Relaxed point defects in HgMo7N28Si14 (P-6)

Each is one defect in a periodic cell, named by the atoms that it adds and removes. Nearby atoms may have rearranged, and its site needn't be the most stable one. Unless it was free, the lattice is the bulk crystal's, which may come from another functional.

Mo in place of one Hg atom (Hg2Mo22N84Si42, charge -1, atomic moments summing to 0.8 μB), loosely relaxed in r2SCAN+rVV10:
150
Lattice="0 0 13.04 11.4683 6.6212 0 0 13.2425 0" pbc="T T T"
Mo 2.183 1.886 0.021
Mo 4.372 3.782 0
Mo 1.638 4.72 0.004
Mo 6.562 5.675 0.007
Mo 3.823 6.618 0.004
Mo 1.091 7.56 0
Mo 8.747 7.563 0.023
Mo 6.005 8.509 0.005
Mo 10.921 9.447 0.018
Mo 3.271 9.459 0.009
Mo 0.541 10.405 0.02
Mo 2.722 12.299 0.023
Mo 0 13.24 0.031
Mo 9.293 17.967 0.016
N 2.74 3.467 1.249
N 4.921 5.358 1.248
N 2.183 6.3 1.247
N 9.265 9.16 1.25
N 6.54 10.094 1.24
N 11.462 11.031 1.244
N 8.73 11.982 1.226
N 6.012 12.925 1.228
N 10.917 13.851 1.232
N 8.189 14.802 1.223
N 5.478 15.769 1.236
N 10.362 16.662 1.232
N 0.544 1.565 1.291
N 9.847 6.303 1.288
N 7.104 7.252 1.256
N 4.367 8.196 1.25
N 1.631 9.138 1.255
N 3.816 11.038 1.254
N 1.079 11.991 1.292
N 3.303 13.879 1.25
N 7.656 17.652 1.25
Si 2.741 3.467 2.989
Si 0.002 4.397 2.984
Si 4.929 5.366 2.985
Si 2.186 6.3 2.985
Si 7.12 7.253 2.997
Si 4.364 8.201 2.988
Si 1.623 9.149 2.996
Si 9.223 9.207 2.99
Si 6.516 10.099 2.977
Si 3.789 11.049 2.995
Si 8.73 11.99 2.96
Si 6.018 12.918 2.963
Si 10.926 13.829 2.968
Si 3.367 13.898 2.99
Si 8.174 14.795 2.957
Si 5.492 15.788 2.973
Si 10.337 16.59 2.964
Si 7.674 17.666 2.992
Si 0.546 1.558 3.059
Si 9.91 6.298 3.059
Si 1.02 12.024 3.067
N 3.878 2.244 3.477
N 1.111 3.177 3.468
N 6.03 4.114 3.478
N 3.291 5.051 3.473
N 0.551 5.97 3.476
N 8.205 5.994 3.494
N 5.466 6.944 3.476
N 2.726 7.879 3.475
N 10.257 8.013 3.491
N 7.593 8.856 3.481
N 4.888 9.783 3.481
N 2.163 10.72 3.494
N 9.816 10.766 3.472
N 7.101 11.665 3.457
N 4.414 12.601 3.479
N 1.822 13.592 3.495
N 9.277 13.553 3.452
N 6.549 14.493 3.455
N 11.465 15.376 3.474
N 8.697 16.341 3.471
N 10.841 18.079 3.461
Mo 0.052 0.137 4.835
Hg 3.828 6.62 6.513
Hg 7.646 13.242 6.494
N 1.094 3.144 9.567
N 6.01 4.099 9.56
N 3.279 5.038 9.573
N 0.549 5.981 9.556
N 8.196 5.991 9.568
N 5.464 6.936 9.575
N 2.727 7.88 9.573
N 10.377 7.877 9.573
N 0 8.824 9.558
N 7.645 8.825 9.564
N 4.909 9.772 9.562
N 2.178 10.718 9.569
N 9.831 10.712 9.556
N 7.095 11.66 9.556
N 4.363 12.608 9.559
N 1.636 13.552 9.573
N 9.286 13.552 9.552
N 6.55 14.501 9.553
N 3.822 15.444 9.562
N 8.739 16.394 9.554
N 10.922 18.286 9.57
Si 8.737 11.975 10.048
Si 8.192 14.815 10.046
Si 0.546 1.572 10.079
Si 2.73 3.461 10.068
Si 0.001 4.405 10.06
Si 4.918 5.357 10.067
Si 2.184 6.299 10.065
Si 9.832 6.303 10.082
Si 7.103 7.25 10.073
Si 4.367 8.196 10.069
Si 1.635 9.141 10.071
Si 9.284 9.139 10.068
Si 6.549 10.085 10.059
Si 3.817 11.033 10.067
Si 1.09 11.979 10.083
Si 6.003 12.924 10.05
Si 3.275 13.87 10.069
Si 10.925 13.866 10.051
Si 5.461 15.764 10.056
Si 10.376 16.707 10.064
Si 7.649 17.656 10.063
N 0.546 1.569 11.812
N 2.73 3.459 11.799
N 0.001 4.398 11.792
N 4.921 5.36 11.798
N 2.185 6.299 11.796
N 9.837 6.304 11.812
N 7.109 7.251 11.804
N 4.366 8.196 11.8
N 1.633 9.145 11.802
N 9.284 9.136 11.8
N 6.544 10.083 11.789
N 3.809 11.037 11.799
N 1.087 11.982 11.814
N 8.736 11.972 11.777
N 6 12.923 11.78
N 3.272 13.871 11.801
N 10.928 13.861 11.781
N 8.19 14.814 11.774
N 5.465 15.769 11.786
N 10.379 16.707 11.793
N 7.656 17.661 11.795
Mo 8.182 10.404 13.032
Mo 5.452 11.35 13.034
Mo 10.375 12.284 13.027
Mo 7.642 13.234 13.017
Mo 4.92 14.191 13.032
Mo 9.828 15.116 13.02
Mo 7.109 16.079 13.03

Mo in place of one Si atom (Hg3Mo22N84Si41, charge +2), loosely relaxed in r2SCAN+rVV10:
150
Lattice="0 0 13.04 11.4683 6.6212 0 0 13.2425 0" pbc="T T T"
Mo 2.191 1.882 0.02
Mo 4.371 3.776 0.007
Mo 1.636 4.719 0.006
Mo 6.551 5.666 0.007
Mo 3.819 6.611 0.007
Mo 1.09 7.556 0.006
Mo 8.734 7.557 0.006
Mo 6.001 8.503 0.007
Mo 3.273 9.446 0.008
Mo 10.912 9.457 0.019
Mo 0.54 10.388 0.008
Mo 8.182 10.399 0.009
Mo 5.457 11.339 0.006
Mo 2.727 12.283 0.006
Mo 10.371 12.293 0.007
Mo 7.644 13.231 0.005
Mo 4.916 14.176 0.008
Mo 9.826 15.124 0.005
Mo 7.096 16.069 0.005
Mo 9.276 17.957 0.007
Mo 11.46 19.842 0.02
N 2.725 3.461 1.255
N 0.002 4.407 1.257
N 4.918 5.353 1.253
N 2.18 6.292 1.255
N 9.821 6.299 1.257
N 7.101 7.244 1.255
N 4.365 8.187 1.255
N 1.634 9.128 1.254
N 9.278 9.13 1.258
N 6.544 10.08 1.255
N 3.816 11.026 1.256
N 1.092 11.969 1.257
N 8.736 11.973 1.256
N 6.008 12.915 1.252
N 3.272 13.856 1.257
N 10.919 13.869 1.253
N 8.188 14.809 1.252
N 5.458 15.754 1.255
N 10.369 16.699 1.257
N 7.638 17.641 1.254
N 0.541 1.567 1.354
Si 2.812 3.505 2.969
Si 4.932 5.364 2.988
Si 9.761 6.219 2.971
Si 2.188 6.306 2.988
Si 7.083 7.242 2.988
Si 4.365 8.187 2.99
Si 1.637 9.108 2.989
Si 9.195 9.184 2.972
Si 6.526 10.086 2.99
Si 3.825 11.011 2.99
Si 11.433 11.119 2.971
Si 1.087 11.87 2.97
Si 8.726 11.987 2.991
Si 6.028 12.91 2.987
Si 3.371 13.842 2.97
Si 10.912 13.888 2.988
Si 8.188 14.808 2.988
Si 5.475 15.753 2.99
Si 10.36 16.683 2.993
Si 7.623 17.626 2.99
Mo 0.543 1.566 3.224
N 1.145 3.302 3.517
N 5.994 4.083 3.492
N 3.299 5.061 3.487
N 0.543 6.022 3.494
N 8.152 5.958 3.494
N 5.46 6.933 3.485
N 10.206 7.84 3.52
N 2.732 7.867 3.484
N 7.605 8.825 3.496
N 4.905 9.759 3.492
N 2.191 10.672 3.495
N 9.826 10.716 3.491
N 7.102 11.649 3.484
N 4.402 12.579 3.495
N 1.744 13.417 3.515
N 9.282 13.553 3.482
N 6.553 14.49 3.482
N 3.822 15.435 3.49
N 11.465 15.448 3.491
N 8.727 16.381 3.491
N 10.913 18.272 3.491
Hg 0.563 1.592 6.457
Hg 3.813 6.617 6.542
Hg 7.648 13.227 6.539
N 1.086 3.137 9.579
N 6.003 4.089 9.57
N 3.272 5.031 9.582
N 0.542 5.977 9.573
N 8.191 5.981 9.573
N 5.459 6.926 9.58
N 2.726 7.872 9.579
N 10.378 7.873 9.578
N 7.645 8.818 9.574
N 4.91 9.764 9.572
N 2.179 10.712 9.573
N 9.826 10.709 9.568
N 7.095 11.655 9.579
N 4.363 12.603 9.573
N 9.281 13.547 9.576
N 1.63 13.551 9.578
N 6.548 14.494 9.576
N 3.817 15.439 9.568
N 11.464 15.439 9.57
N 8.734 16.385 9.568
N 10.918 18.278 9.568
Si 0.542 1.566 10.087
Si 2.729 3.455 10.063
Si 4.913 5.349 10.061
Si 2.18 6.295 10.062
Si 9.827 6.293 10.061
Si 7.098 7.242 10.062
Si 4.365 8.188 10.062
Si 1.633 9.133 10.06
Si 9.28 9.136 10.061
Si 6.548 10.078 10.06
Si 3.819 11.025 10.059
Si 11.462 11.026 10.061
Si 1.086 11.969 10.061
Si 8.733 11.972 10.059
Si 6.003 12.917 10.06
Si 3.274 13.864 10.061
Si 10.919 13.863 10.058
Si 8.188 14.809 10.059
Si 5.457 15.756 10.058
Si 10.371 16.699 10.056
Si 7.642 17.645 10.057
N 0.542 1.565 11.83
N 2.726 3.449 11.806
N 4.914 5.349 11.803
N 2.18 6.292 11.803
N 9.833 6.295 11.804
N 7.1 7.243 11.803
N 4.365 8.187 11.803
N 1.633 9.134 11.802
N 9.286 9.137 11.805
N 6.549 10.079 11.802
N 3.816 11.026 11.802
N 11.461 11.02 11.804
N 1.082 11.974 11.804
N 8.737 11.969 11.802
N 6.003 12.917 11.802
N 3.269 13.867 11.804
N 10.92 13.863 11.8
N 8.188 14.809 11.8
N 5.455 15.754 11.802
N 10.372 16.702 11.8
N 7.643 17.646 11.8

Mo in place of one Si atom (Hg3Mo22N84Si41, charge -2), loosely relaxed in r2SCAN+rVV10:
150
Lattice="0 0 13.04 11.4683 6.6212 0 0 13.2425 0" pbc="T T T"
Mo 0.003 0.002 0.013
Mo 4.373 3.782 0.001
Mo 3.282 9.464 0.012
Mo 0.55 10.415 0.01
Mo 5.459 11.356 0.013
Mo 7.107 16.09 -0.001
N 3.301 13.941 1.056
N 0.002 4.418 1.232
N 7.657 4.42 1.239
N 4.918 5.36 1.237
N 2.184 6.306 1.23
N 9.831 6.306 1.244
N 7.104 7.252 1.242
N 4.371 8.19 1.242
N 9.271 9.156 1.234
N 6.55 10.091 1.243
N 8.755 11.983 1.225
N 10.927 13.871 1.228
N 8.2 14.821 1.235
N 10.378 16.704 1.239
N 0.554 1.582 1.267
N 2.733 3.459 1.256
N 1.638 9.141 1.257
N 3.824 11.047 1.278
N 1.105 11.992 1.273
N 6.007 12.937 1.267
N 5.462 15.76 1.258
Mo 3.195 13.616 2.829
Si 0.499 1.599 3.05
Si 2.753 3.415 3.041
Si 0.011 4.413 2.973
Si 4.917 5.341 2.983
Si 2.19 6.29 2.966
Si 9.851 6.294 2.992
Si 7.1 7.246 2.984
Si 4.367 8.196 2.984
Si 1.632 9.117 3.008
Si 9.247 9.153 2.972
Si 6.515 10.093 2.992
Si 8.764 11.97 2.96
Si 10.923 13.867 2.964
Si 8.2 14.825 2.974
Si 5.427 15.74 3.044
Si 10.387 16.715 2.981
Si 7.653 17.656 2.981
Si 3.763 11.122 3.072
Si 1.201 12.016 3.062
Si 6.056 12.915 3.052
N 1.079 3.18 3.491
N 6.032 4.109 3.466
N 3.274 5.055 3.455
N 0.546 5.992 3.46
N 8.197 5.989 3.474
N 5.463 6.923 3.466
N 2.73 7.852 3.464
N 10.298 7.904 3.464
N 7.619 8.829 3.474
N 4.894 9.747 3.471
N 9.844 10.717 3.461
N 7.171 11.631 3.459
N 9.293 13.551 3.452
N 6.593 14.513 3.486
N 11.452 15.426 3.469
N 8.747 16.392 3.469
N 10.924 18.264 3.461
N 2.15 10.624 3.59
N 3.874 2.33 3.674
N 4.624 12.435 3.746
N 1.339 13.582 3.737
Hg 3.826 6.603 6.477
Hg 11.281 6.581 6.461
Hg 7.547 13.186 6.464
N 3.83 2.217 9.531
N 1.096 3.155 9.543
N 6.014 4.108 9.542
N 3.282 5.052 9.549
N 0.551 5.993 9.545
N 9.833 10.723 9.547
N 4.376 12.61 9.538
N 1.637 13.561 9.544
N 8.196 5.996 9.554
N 5.465 6.943 9.561
N 2.732 7.891 9.561
N 10.374 7.888 9.557
N 0.006 8.833 9.552
N 7.646 8.833 9.554
N 4.917 9.776 9.552
N 2.187 10.726 9.557
N 7.103 11.665 9.554
N 9.289 13.562 9.553
N 6.557 14.508 9.553
N 8.742 16.399 9.552
N 10.924 18.289 9.564
Si 0.546 1.579 10.049
Si 2.736 3.474 10.04
Si 3.282 13.878 10.025
Si 5.466 15.774 10.043
Si 0.004 4.416 10.051
Si 7.651 4.419 10.055
Si 4.92 5.365 10.056
Si 2.188 6.311 10.054
Si 9.833 6.311 10.059
Si 7.104 7.257 10.06
Si 4.371 8.203 10.062
Si 9.285 9.149 10.057
Si 1.641 9.152 10.067
Si 6.554 10.092 10.061
Si 3.827 11.039 10.056
Si 1.094 11.986 10.058
Si 8.741 11.984 10.051
Si 6.011 12.928 10.05
Si 10.929 13.877 10.051
Si 8.195 14.823 10.056
Si 10.38 16.713 10.06
N 3.283 13.883 11.742
N 0.535 1.58 11.779
N 2.735 3.487 11.769
N 0.004 4.411 11.78
N 7.653 4.42 11.784
N 4.92 5.361 11.785
N 2.188 6.31 11.781
N 9.836 6.31 11.79
N 7.104 7.255 11.788
N 4.369 8.204 11.79
N 9.281 9.149 11.785
N 1.643 9.155 11.795
N 6.547 10.093 11.789
N 3.829 11.03 11.788
N 1.091 11.982 11.79
N 8.742 11.984 11.778
N 6.021 12.923 11.779
N 10.931 13.878 11.778
N 8.193 14.822 11.785
N 5.478 15.783 11.772
N 10.386 16.711 11.788
Mo 2.173 1.926 12.992
Mo 1.644 4.732 13.033
Mo 6.557 5.676 13.035
Mo 3.825 6.623 13.032
Mo 1.099 7.57 13.033
Mo 8.744 7.571 13.037
Mo 6.006 8.514 13.038
Mo 10.92 9.456 13.038
Mo 8.187 10.412 13.03
Mo 2.733 12.288 13.009
Mo 10.384 12.299 13.022
Mo 7.651 13.24 13.037
Mo 4.947 14.207 12.993
Mo 9.833 15.135 13.029
Mo 9.294 17.972 13.035

Mo in place of one Si atom (Hg3Mo22N84Si41, charge -4), loosely relaxed in r2SCAN+rVV10:
150
Lattice="0 0 13.04 11.4683 6.6212 0 0 13.2425 0" pbc="T T T"
Mo 1.091 7.561 0.009
Mo 8.202 10.408 0.014
Mo 10.398 12.27 0.017
N 0.522 1.561 1.224
N 2.744 3.491 1.234
N 0.023 4.389 1.209
N 4.943 5.375 1.221
N 9.818 6.28 1.217
N 7.11 7.255 1.226
N 4.379 8.21 1.238
N 1.637 9.15 1.244
N 6.552 10.099 1.247
N 3.818 11.047 1.243
N 1.081 11.979 1.233
N 5.99 12.943 1.235
N 3.263 13.888 1.24
N 8.179 14.826 1.229
N 5.455 15.776 1.227
N 10.365 16.709 1.221
N 7.641 17.651 1.212
N 2.183 6.302 1.26
N 9.312 9.155 1.267
N 8.735 11.986 1.264
N 10.921 13.868 1.26
Si 7.626 17.642 2.946
Si 0.422 1.679 3.01
Si 2.627 3.591 3.03
Si 4.961 5.411 2.96
Si 2.15 6.272 3.038
Si 9.782 6.253 2.958
Si 7.128 7.289 2.967
Si 4.374 8.222 2.981
Si 1.636 9.14 2.991
Si 6.577 10.105 2.995
Si 3.809 11.063 2.984
Si 1.07 12.006 2.976
Si 8.732 11.981 3.029
Si 5.963 12.953 2.973
Si 10.941 13.847 3.022
Si 3.206 13.94 2.989
Si 8.176 14.82 2.966
Si 5.413 15.787 2.967
Si 10.372 16.701 2.957
Si 9.403 9.207 3.057
N 6.009 4.104 3.45
N 8.146 5.956 3.445
N 8.725 16.399 3.449
N 10.902 18.263 3.448
N 3.798 2.253 3.464
N 3.398 5.142 3.483
N 5.5 6.984 3.456
N 10.266 7.747 3.502
N 2.757 7.917 3.461
N 7.654 8.836 3.461
N 4.915 9.807 3.471
N 2.171 10.738 3.469
N 7.037 11.711 3.464
N 4.321 12.656 3.465
N 1.584 13.575 3.451
N 9.26 13.593 3.464
N 6.526 14.529 3.457
N 11.457 15.482 3.462
N 0.585 6.165 3.628
N 9.619 10.756 3.667
Mo 0.376 3.921 3.76
N 0.756 3.366 5.323
Hg 10.107 12.18 6.435
Hg 0.248 0.807 6.452
Hg 1.907 5.935 6.474
N 3.82 2.207 9.54
N 1.092 3.154 9.54
N 6.003 4.101 9.533
N 8.188 5.994 9.533
N 5.461 6.943 9.543
N 7.644 8.835 9.547
N 2.185 10.719 9.546
N 4.368 12.614 9.547
N 6.551 14.506 9.542
N 8.736 16.394 9.536
N 10.92 18.285 9.545
N 3.278 5.046 9.56
N 0.545 5.995 9.566
N 2.734 7.887 9.557
N 10.368 7.888 9.562
N 0.001 8.825 9.55
N 4.917 9.78 9.551
N 9.825 10.72 9.56
N 7.101 11.671 9.555
N 1.641 13.556 9.557
N 9.283 13.561 9.571
Si 0 4.414 10.05
Si 7.643 4.416 10.039
Si 9.829 6.309 10.048
Si 5.455 15.767 10.048
Si 10.377 16.708 10.049
Si 0.544 1.58 10.051
Si 2.725 3.47 10.056
Si 4.912 5.365 10.052
Si 2.184 6.308 10.062
Si 7.1 7.259 10.051
Si 4.369 8.202 10.06
Si 1.639 9.142 10.061
Si 9.283 9.149 10.072
Si 6.556 10.095 10.065
Si 3.821 11.038 10.059
Si 1.091 11.982 10.051
Si 8.742 11.982 10.074
Si 6.007 12.929 10.059
Si 3.273 13.876 10.059
Si 10.923 13.87 10.074
Si 8.191 14.819 10.057
N 0.547 1.579 11.774
N 2.727 3.47 11.777
N 0.002 4.415 11.766
N 7.642 4.413 11.76
N 4.917 5.372 11.774
N 2.185 6.315 11.789
N 9.825 6.305 11.77
N 7.106 7.265 11.773
N 4.372 8.207 11.784
N 1.639 9.141 11.786
N 9.28 9.153 11.792
N 6.558 10.1 11.789
N 3.82 11.041 11.783
N 1.092 11.976 11.776
N 8.743 11.979 11.799
N 6.003 12.931 11.782
N 3.272 13.879 11.782
N 10.925 13.864 11.797
N 8.188 14.816 11.778
N 5.454 15.768 11.769
N 10.376 16.7 11.771
Mo 2.176 1.901 13.037
Mo 4.364 3.793 13.021
Mo 1.622 4.728 13.033
Mo 6.56 5.684 13.011
Mo 3.823 6.628 13.036
Mo 11.465 6.622 13.018
Mo 8.745 7.576 13.033
Mo 6.015 8.523 13.031
Mo 3.276 9.465 13.036
Mo 10.933 9.476 13.028
Mo 0.545 10.399 13.026
Mo 5.458 11.357 13.035
Mo 2.724 12.304 13.033
Mo 7.643 13.243 13.036
Mo 4.904 14.196 13.027
Mo 9.829 15.126 13.03
Mo 7.092 16.079 13.014
Mo 9.278 17.964 13.007

Mo in place of one Si atom (Hg3Mo22N84Si41, charge +1, atomic moments summing to 0.9 μB), loosely relaxed in r2SCAN+rVV10:
150
Lattice="0 0 13.04 11.4683 6.6212 0 0 13.2425 0" pbc="T T T"
Mo 2.186 1.881 0.022
Mo 4.37 3.777 0.008
Mo 1.635 4.717 0.005
Mo 6.553 5.665 0.005
Mo 3.819 6.61 0.006
Mo 1.087 7.556 0.003
Mo 8.733 7.556 0.012
Mo 6 8.503 0.007
Mo 3.273 9.447 0.005
Mo 10.915 9.455 0.023
Mo 0.539 10.388 0.005
Mo 8.185 10.397 0.012
Mo 5.458 11.339 0.005
Mo 2.724 12.285 0.007
Mo 10.37 12.292 0.004
Mo 7.643 13.23 0.002
Mo 4.917 14.175 0.008
Mo 9.824 15.126 0.001
Mo 7.095 16.067 0.003
Mo 9.276 17.961 0.011
Mo 11.462 19.845 0.024
N 1.633 9.126 1.249
N 6.01 12.914 1.25
N 10.916 13.871 1.247
N 8.188 14.808 1.248
N 0.558 1.572 1.309
N 2.73 3.463 1.26
N 4.919 5.353 1.251
N 2.179 6.293 1.252
N 9.819 6.297 1.268
N 7.096 7.243 1.256
N 4.364 8.186 1.253
N 9.275 9.131 1.269
N 6.543 10.08 1.252
N 3.817 11.025 1.254
N 11.465 11.036 1.251
N 1.089 11.961 1.253
N 8.736 11.974 1.252
N 3.279 13.855 1.263
N 5.457 15.754 1.253
N 10.368 16.699 1.253
N 7.636 17.639 1.251
Si 2.798 3.508 2.982
Si 4.931 5.364 2.985
Si 2.186 6.306 2.985
Si 9.766 6.259 2.999
Si 7.083 7.242 2.991
Si 4.364 8.187 2.988
Si 1.635 9.109 2.984
Si 9.216 9.149 3.001
Si 6.53 10.083 2.986
Si 3.824 11.01 2.99
Si 11.436 11.116 2.97
Si 1.091 11.879 2.972
Si 8.732 11.977 2.986
Si 6.029 12.907 2.983
Si 3.354 13.831 2.987
Si 10.909 13.892 2.981
Si 8.186 14.808 2.982
Si 5.465 15.75 2.987
Si 10.359 16.697 2.988
Si 7.623 17.628 2.986
Mo 0.57 1.574 3.225
N 1.147 3.339 3.526
N 5.992 4.081 3.487
N 3.302 5.068 3.486
N 0.539 6.032 3.488
N 8.143 5.954 3.491
N 5.456 6.933 3.484
N 2.73 7.868 3.481
N 7.598 8.825 3.494
N 4.905 9.758 3.49
N 2.192 10.664 3.489
N 9.828 10.713 3.489
N 7.105 11.647 3.48
N 4.41 12.573 3.494
N 1.76 13.382 3.538
N 9.28 13.551 3.475
N 6.551 14.49 3.477
N 3.818 15.433 3.491
N 11.461 15.453 3.484
N 8.726 16.38 3.485
N 10.912 18.275 3.487
N 10.171 7.832 3.618
Hg 0.588 1.587 6.452
Hg 3.813 6.62 6.535
Hg 7.645 13.229 6.53
N 1.087 3.138 9.579
N 6.003 4.089 9.567
N 3.273 5.031 9.578
N 0.542 5.978 9.568
N 8.191 5.982 9.573
N 5.46 6.927 9.578
N 2.726 7.872 9.576
N 10.376 7.873 9.579
N 7.645 8.818 9.574
N 4.911 9.764 9.569
N 2.179 10.712 9.571
N 9.827 10.708 9.569
N 7.095 11.654 9.575
N 4.363 12.603 9.569
N 9.28 13.546 9.572
N 1.632 13.55 9.58
N 6.547 14.494 9.573
N 3.817 15.439 9.569
N 11.464 15.44 9.565
N 8.733 16.385 9.564
N 10.918 18.279 9.569
Si 0.542 1.566 10.086
Si 2.728 3.456 10.068
Si 4.913 5.349 10.063
Si 2.18 6.294 10.063
Si 9.827 6.295 10.068
Si 7.098 7.242 10.066
Si 4.365 8.188 10.064
Si 1.633 9.134 10.06
Si 9.28 9.135 10.069
Si 6.549 10.078 10.063
Si 3.818 11.025 10.061
Si 11.463 11.026 10.064
Si 1.087 11.97 10.066
Si 8.733 11.97 10.061
Si 6.002 12.917 10.061
Si 3.274 13.863 10.067
Si 10.919 13.863 10.058
Si 8.187 14.809 10.058
Si 5.457 15.756 10.06
Si 10.371 16.7 10.057
Si 7.642 17.646 10.059
N 0.541 1.565 11.825
N 2.727 3.452 11.806
N 4.914 5.35 11.801
N 2.18 6.292 11.801
N 9.832 6.298 11.808
N 7.1 7.244 11.804
N 4.365 8.187 11.8
N 1.633 9.133 11.798
N 9.285 9.134 11.81
N 6.551 10.077 11.801
N 3.817 11.027 11.8
N 11.462 11.022 11.803
N 1.083 11.973 11.804
N 8.736 11.968 11.799
N 6.002 12.916 11.799
N 3.272 13.865 11.806
N 10.918 13.864 11.795
N 8.187 14.809 11.796
N 5.454 15.755 11.799
N 10.37 16.704 11.797
N 7.643 17.646 11.798

Mo in place of one Si atom (Hg3Mo22N84Si41, charge -1, atomic moments summing to 1.1 μB), loosely relaxed in r2SCAN+rVV10:
150
Lattice="0 0 13.04 11.4683 6.6212 0 0 13.2425 0" pbc="T T T"
Mo 4.37 3.777 0.001
Mo 3.28 9.462 0.002
Mo 0.549 10.407 0.001
Mo 5.455 11.354 0.006
Mo 0.012 13.244 0.005
N 3.285 13.89 1.127
N 0.004 4.42 1.236
N 4.919 5.357 1.24
N 2.183 6.31 1.23
N 9.837 6.309 1.242
N 7.104 7.252 1.244
N 4.369 8.189 1.238
N 1.638 9.143 1.249
N 9.276 9.153 1.236
N 6.549 10.092 1.243
N 8.751 11.982 1.228
N 10.925 13.871 1.23
N 8.2 14.82 1.237
N 10.376 16.704 1.236
N 7.656 17.659 1.239
N 0.55 1.581 1.263
N 2.734 3.469 1.256
N 3.818 11.043 1.265
N 1.104 11.986 1.261
N 6.009 12.927 1.263
N 5.464 15.768 1.26
Si 0.492 1.599 3.026
Si 2.754 3.478 3.025
Si 0.013 4.415 2.973
Si 4.921 5.353 2.982
Si 2.184 6.313 2.965
Si 9.842 6.301 2.985
Si 7.103 7.248 2.982
Si 4.371 8.182 2.976
Si 1.63 9.129 2.993
Si 9.254 9.154 2.972
Si 6.534 10.084 2.986
Si 3.801 11.044 3.04
Si 1.13 11.988 3.034
Si 8.77 11.969 2.962
Si 6.069 12.899 3.025
Mo 3.246 13.732 2.98
Si 10.923 13.87 2.966
Si 8.196 14.82 2.973
Si 5.458 15.785 3.027
Si 10.374 16.704 2.974
Si 7.663 17.665 2.978
N 1.091 3.173 3.483
N 6.043 4.126 3.475
N 3.275 5.085 3.463
N 0.547 5.994 3.463
N 8.201 5.994 3.474
N 5.468 6.926 3.466
N 2.729 7.873 3.464
N 10.312 7.904 3.466
N 7.629 8.828 3.473
N 4.909 9.731 3.471
N 9.848 10.716 3.464
N 7.169 11.633 3.462
N 9.291 13.552 3.455
N 6.574 14.507 3.477
N 11.456 15.433 3.469
N 8.739 16.389 3.47
N 10.905 18.258 3.461
N 3.886 2.386 3.646
N 2.163 10.66 3.55
N 4.587 12.424 3.675
N 1.369 13.556 3.671
Hg 3.831 6.614 6.498
Hg 11.259 6.578 6.497
Hg 7.562 13.191 6.493
N 3.828 2.214 9.541
N 1.095 3.154 9.549
N 0.55 5.992 9.547
N 4.917 9.774 9.55
N 4.374 12.611 9.545
N 6.011 4.103 9.55
N 3.28 5.048 9.557
N 8.195 5.994 9.555
N 5.465 6.939 9.562
N 2.732 7.887 9.561
N 10.376 7.886 9.563
N 0.004 8.832 9.552
N 7.647 8.831 9.555
N 2.186 10.723 9.553
N 9.832 10.722 9.55
N 7.101 11.665 9.559
N 1.638 13.56 9.55
N 9.287 13.56 9.555
N 6.555 14.505 9.558
N 8.74 16.397 9.553
N 10.922 18.288 9.561
Si 2.734 3.47 10.048
Si 0.003 4.415 10.049
Si 3.826 11.035 10.049
Si 3.281 13.876 10.036
Si 10.927 13.875 10.048
Si 5.464 15.77 10.049
Si 0.548 1.579 10.054
Si 7.649 4.417 10.054
Si 4.919 5.362 10.057
Si 2.187 6.309 10.053
Si 9.832 6.309 10.059
Si 7.103 7.254 10.056
Si 4.372 8.201 10.057
Si 1.64 9.149 10.058
Si 9.284 9.147 10.056
Si 6.553 10.089 10.058
Si 1.093 11.983 10.051
Si 8.74 11.983 10.052
Si 6.009 12.927 10.054
Si 8.194 14.821 10.054
Si 10.378 16.712 10.055
N 0.544 1.581 11.787
N 2.733 3.475 11.781
N 0.004 4.413 11.781
N 7.649 4.416 11.786
N 4.92 5.356 11.789
N 2.188 6.308 11.783
N 9.837 6.311 11.791
N 7.103 7.253 11.787
N 4.371 8.201 11.789
N 9.284 9.146 11.787
N 1.642 9.15 11.79
N 6.548 10.092 11.79
N 3.827 11.03 11.783
N 1.09 11.979 11.784
N 8.738 11.982 11.783
N 6.013 12.925 11.787
N 3.284 13.879 11.76
N 10.927 13.875 11.778
N 8.193 14.821 11.785
N 5.469 15.772 11.782
N 10.381 16.712 11.786
Mo 2.183 1.907 13.02
Mo 1.641 4.731 13.031
Mo 6.558 5.677 13.035
Mo 3.828 6.62 13.03
Mo 1.094 7.57 13.028
Mo 8.738 7.569 13.035
Mo 6.009 8.513 13.036
Mo 10.923 9.462 13.037
Mo 8.189 10.405 13.029
Mo 2.729 12.29 13.011
Mo 10.381 12.297 13.022
Mo 7.648 13.245 13.035
Mo 4.933 14.2 13.021
Mo 9.835 15.134 13.026
Mo 7.103 16.082 13.036
Mo 9.289 17.975 13.032
